Relaxed crystal structures

Ra2HfTiO6 (Fm-3m), relaxed in HSE06:
{"group": "Fm-3m", "cell": {"a": 8.235}, "sites": [["Ra", "8c", 0.25, 0.25, 0.25], ["Ti", "4a", 0, 0, 0], ["Hf", "4b", 0.5, 0.5, 0.5], ["O", "24e", 0.2432, 0, 0]]}

Ra2ZrTiO6 (Fm-3m), relaxed in HSE06:
{"group": "Fm-3m", "cell": {"a": 8.25}, "sites": [["Ra", "8c", 0.25, 0.25, 0.25], ["Ti", "4a", 0, 0, 0], ["Zr", "4b", 0.5, 0.5, 0.5], ["O", "24e", 0.2426, 0, 0]]}

Ra2TiSnO6 (Fm-3m), relaxed in HSE06:
{"group": "Fm-3m", "cell": {"a": 8.194}, "sites": [["Ra", "8c", 0.25, 0.25, 0.25], ["Ti", "4a", 0, 0, 0], ["Sn", "4b", 0.5, 0.5, 0.5], ["O", "24e", 0.2436, 0, 0]]}

Ra3Ti2SnO9 (P-3m1), relaxed in HSE06:
{"group": "P-3m1", "cell": {"a": 5.762, "c": 7.058}, "sites": [["Ra", "1a", 0, 0, 0], ["Ra", "2d", "1/3", "2/3", 0.6696], ["Sn", "1b", 0, 0, 0.5], ["Ti", "2d", "1/3", "2/3", 0.1641], ["O", "3e", 0.5, 0, 0], ["O", "6i", 0.1711, 0.8289, 0.3274]]}

Ra4ZrTi2SnO12 (R-3m), relaxed in HSE06:
{"group": "R-3m", "cell": {"a": 5.814, "c": 28.482}, "sites": [["Ra", "6c", 0, 0, 0.1257], ["Ra", "6c", 0, 0, 0.3758], ["Zr", "3a", 0, 0, 0], ["Sn", "3b", 0, 0, 0.5], ["Ti", "6c", 0, 0, 0.25], ["O", "18h", 0.8279, 0.1721, 0.043], ["O", "18h", 0.8296, 0.1704, 0.5426]]}

Ra6Zr2Ti3SnO18 (P-3m1), relaxed in HSE06:
{"group": "P-3m1", "cell": {"a": 5.821, "c": 14.258}, "sites": [["Ra", "2c", 0, 0, 0.2481], ["Ra", "2d", "1/3", "2/3", 0.0818], ["Ra", "2d", "1/3", "2/3", 0.5835], ["Sn", "1a", 0, 0, 0], ["Ti", "2d", "1/3", "2/3", 0.8338], ["Ti", "1b", 0, 0, 0.5], ["Zr", "2d", "1/3", "2/3", 0.3329], ["O", "6i", 0.8296, 0.1704, 0.0851], ["O", "6i", 0.5056, 0.4944, 0.2469], ["O", "6i", 0.1619, 0.8381, 0.4189]]}

Ra4ZrTi2SnO12 (R3m), relaxed in HSE06:
{"group": "R3m", "cell": {"a": 5.825, "c": 28.586}, "sites": [["Ra", "3a", 0, 0, 0.128], ["Ra", "3a", 0, 0, 0.378], ["Ra", "3a", 0, 0, 0.6221], ["Ra", "3a", 0, 0, 0.8729], ["Zr", "3a", 0, 0, 0.0001], ["Sn", "3a", 0, 0, 0.7514], ["Ti", "3a", 0, 0, 0.5029], ["Ti", "3a", 0, 0, 0.2519], ["O", "9b", 0.8323, 0.1677, 0.0401], ["O", "9b", 0.8296, 0.1704, 0.792], ["O", "9b", 0.8375, 0.1625, 0.54], ["O", "9b", 0.8408, 0.1592, 0.2878]]}

Ra4ZrTi2SnO12 (P63mc), relaxed in HSE06:
{"group": "P6_3mc", "cell": {"a": 5.896, "c": 19.148}, "sites": [["Ra", "2a", 0, 0, 0], ["Ra", "2b", "1/3", "2/3", 0.1393], ["Ra", "2b", "1/3", "2/3", 0.7527], ["Ra", "2b", "1/3", "2/3", 0.3646], ["Zr", "2b", "1/3", "2/3", 0.5615], ["Sn", "2b", "1/3", "2/3", 0.9394], ["Ti", "2a", 0, 0, 0.1802], ["Ti", "2a", 0, 0, 0.3206], ["O", "6c", 0.4991, 0.5009, 0.0019], ["O", "6c", 0.8376, 0.1624, 0.1282], ["O", "6c", 0.1437, 0.8563, 0.2527], ["O", "6c", 0.8358, 0.1642, 0.3767]]}

Ba4ZrTi2SnO12 (P63mc), relaxed in HSE06:
{"group": "P6_3mc", "cell": {"a": 5.817, "c": 19.002}, "sites": [["Ba", "2a", 0, 0, 0], ["Ba", "2b", "1/3", "2/3", 0.1413], ["Ba", "2b", "1/3", "2/3", 0.7527], ["Ba", "2b", "1/3", "2/3", 0.3629], ["Zr", "2b", "1/3", "2/3", 0.5616], ["Sn", "2b", "1/3", "2/3", 0.9394], ["Ti", "2a", 0, 0, 0.1804], ["Ti", "2a", 0, 0, 0.3213], ["O", "6c", 0.4989, 0.5011, 0.0016], ["O", "6c", 0.8374, 0.1626, 0.1285], ["O", "6c", 0.147, 0.853, 0.2528], ["O", "6c", 0.836, 0.164, 0.3765]]}

Ba4ZrTi2SnO12 (R-3m), relaxed in HSE06:
{"group": "R-3m", "cell": {"a": 5.747, "c": 28.158}, "sites": [["Ba", "6c", 0, 0, 0.1258], ["Ba", "6c", 0, 0, 0.3758], ["Zr", "3a", 0, 0, 0], ["Sn", "3b", 0, 0, 0.5], ["Ti", "6c", 0, 0, 0.2498], ["O", "18h", 0.8279, 0.1721, 0.0431], ["O", "18h", 0.8297, 0.1703, 0.5425]]}
